Relaxed crystal structures

MgIr3B4 (Cmcm), relaxed in r2SCAN:
{"group": "Cmcm", "cell": {"a": 3.122, "b": 11.458, "c": 9.61}, "sites": [["Mg", "4a", 0, 0, 0], ["Ir", "4c", 0, 0.4837, 0.25], ["Ir", "8f", 0, 0.3005, 0.6099], ["B", "4c", 0, 0.1302, 0.25], ["B", "4c", 0, 0.8522, 0.25], ["B", "8f", 0, 0.3416, 0.1057]]}

Ir3PtSn4 (P63/mmc), relaxed in r2SCAN:
{"group": "P6_3/mmc", "cell": {"a": 8.056, "c": 5.593}, "sites": [["Pt", "2a", 0, 0, 0], ["Ir", "6g", 0.5, 0, 0], ["Sn", "6h", 0.1706, 0.3412, 0.25], ["Sn", "2d", "1/3", "2/3", 0.75]]}

Ir3PtSb4 (P63/mmc), relaxed in r2SCAN:
{"group": "P6_3/mmc", "cell": {"a": 8.123, "c": 5.56}, "sites": [["Pt", "2a", 0, 0, 0], ["Ir", "6g", 0.5, 0, 0], ["Sb", "6h", 0.1705, 0.341, 0.25], ["Sb", "2d", "1/3", "2/3", 0.75]]}

Ir3PdSb4 (P63/mmc), relaxed in r2SCAN:
{"group": "P6_3/mmc", "cell": {"a": 8.102, "c": 5.577}, "sites": [["Pd", "2a", 0, 0, 0], ["Ir", "6g", 0.5, 0, 0], ["Sb", "6h", 0.17, 0.34, 0.25], ["Sb", "2d", "1/3", "2/3", 0.75]]}

Ir3AuSn4 (Pmn21), relaxed in r2SCAN:
{"group": "Pmn2_1", "cell": {"a": 4.052, "b": 14.311, "c": 5.557}, "sites": [["Au", "2a", 0, 0.1365, 0], ["Ir", "2a", 0, 0.1235, 0.4986], ["Ir", "2a", 0, 0.6162, -0.0035], ["Ir", "2a", 0, 0.6262, 0.498], ["Sn", "2a", 0, 0.3003, 0.2643], ["Sn", "2a", 0, 0.9632, 0.7654], ["Sn", "2a", 0, 0.7803, 0.2126], ["Sn", "2a", 0, 0.4579, 0.7495]]}

Ir3AuSn4 (P63/mmc), relaxed in r2SCAN:
{"group": "P6_3/mmc", "cell": {"a": 8.161, "c": 5.608}, "sites": [["Au", "2a", 0, 0, 0], ["Ir", "6g", 0.5, 0, 0], ["Sn", "6h", 0.1778, 0.3556, 0.25], ["Sn", "2d", "1/3", "2/3", 0.75]]}

Ir3CuSn4 (Pmn21), relaxed in r2SCAN:
{"group": "Pmn2_1", "cell": {"a": 4.037, "b": 14.096, "c": 5.451}, "sites": [["Cu", "2a", 0, 0.1296, 0], ["Ir", "2a", 0, 0.1224, 0.4993], ["Ir", "2a", 0, 0.6217, 1.0082], ["Ir", "2a", 0, 0.6281, 0.5079], ["Sn", "2a", 0, 0.2932, 0.2663], ["Sn", "2a", 0, 0.9588, 0.7519], ["Sn", "2a", 0, 0.7893, 0.2402], ["Sn", "2a", 0, 0.4591, 0.7588]]}

Ir3PdSn4 (P21/c), relaxed in LDA:
{"group": "P2_1/c", "cell": {"a": 13.716, "b": 5.54, "c": 7.962, "beta": 90.28}, "sites": [["Pd", "4e", 0.1256, -0.0003, 0.1159], ["Ir", "4e", 0.1248, 0.4995, 0.1242], ["Ir", "4e", 0.6249, 0.0001, 0.1215], ["Ir", "4e", 0.6246, 0.5005, 0.1284], ["Sn", "4e", 0.2941, 0.2587, 0.1245], ["Sn", "4e", 0.9575, 0.7403, 0.1309], ["Sn", "4e", 0.7905, 0.2544, 0.1288], ["Sn", "4e", 0.4577, 0.7466, 0.1257]]}

Ir3CdSn4 (Pmn21), relaxed in LDA:
{"group": "Pmn2_1", "cell": {"a": 4.046, "b": 14.394, "c": 5.482}, "sites": [["Cd", "2a", 0, 0.1434, 0], ["Ir", "2a", 0, 0.1248, 0.4979], ["Ir", "2a", 0, 0.6121, 0.9926], ["Ir", "2a", 0, 0.6267, 0.4898], ["Sn", "2a", 0, 0.3077, 0.2651], ["Sn", "2a", 0, 0.9653, 0.7719], ["Sn", "2a", 0, 0.7771, 0.1862], ["Sn", "2a", 0, 0.4583, 0.7443]]}

Ir3AuSn4 (P21/c), relaxed in r2SCAN:
{"group": "P2_1/c", "cell": {"a": 14.249, "b": 5.553, "c": 8.128, "beta": 90.59}, "sites": [["Au", "4e", 0.129, -0.0013, 0.105], ["Ir", "4e", 0.1271, 0.4977, 0.1248], ["Ir", "4e", 0.6223, -0.0007, 0.1222], ["Ir", "4e", 0.6211, 0.5012, 0.1341], ["Sn", "4e", 0.3001, 0.2687, 0.1208], ["Sn", "4e", 0.9592, 0.7221, 0.1355], ["Sn", "4e", 0.7816, 0.2608, 0.1322], ["Sn", "4e", 0.4581, 0.745, 0.1232]]}

Ir3PtSn4 (Pmn21), relaxed in LDA:
{"group": "Pmn2_1", "cell": {"a": 3.979, "b": 13.837, "c": 5.522}, "sites": [["Pt", "2a", 0, 0.1275, 0], ["Ir", "2a", 0, 0.1247, 0.4993], ["Ir", "2a", 0, 0.6227, 1.0005], ["Ir", "2a", 0, 0.6252, 0.501], ["Sn", "2a", 0, 0.2947, 0.2545], ["Sn", "2a", 0, 0.9592, 0.7537], ["Sn", "2a", 0, 0.7882, 0.2412], ["Sn", "2a", 0, 0.4582, 0.7513]]}

Ir3PtSn4 (P21/c), relaxed in r2SCAN:
{"group": "P2_1/c", "cell": {"a": 13.891, "b": 5.594, "c": 8.083, "beta": 90.19}, "sites": [["Pt", "4e", 0.1259, -0.0003, 0.1192], ["Ir", "4e", 0.1255, 0.4995, 0.1249], ["Ir", "4e", 0.6244, 0, 0.1231], ["Ir", "4e", 0.6241, 0.5002, 0.127], ["Sn", "4e", 0.2956, 0.2564, 0.1245], ["Sn", "4e", 0.9575, 0.7419, 0.1285], ["Sn", "4e", 0.7894, 0.2531, 0.1273], ["Sn", "4e", 0.4575, 0.7485, 0.1253]]}

Ir3PtSn4 (R3), relaxed in r2SCAN:
{"group": "R3", "cell": {"a": 7.347, "c": 9.164}, "sites": [["Pt", "3a", 0, 0, 0.145], ["Ir", "9b", 0.3858, 0.4376, 0.2398], ["Sn", "3a", 0, 0, 0.7949], ["Sn", "9b", 0.2819, 0.8977, 0.0229]]}

Ir3PtSn4 (Pmna), relaxed in r2SCAN:
{"group": "Pmna", "cell": {"a": 8.061, "b": 6.964, "c": 5.594}, "sites": [["Pt", "2a", 0, 0, 0], ["Ir", "2b", 0.5, 0, 0], ["Ir", "4f", 0.2453, 0.5, 0], ["Sn", "4h", 0, 0.3376, 0.2595], ["Sn", "4g", 0.25, 0.8304, 0.25]]}
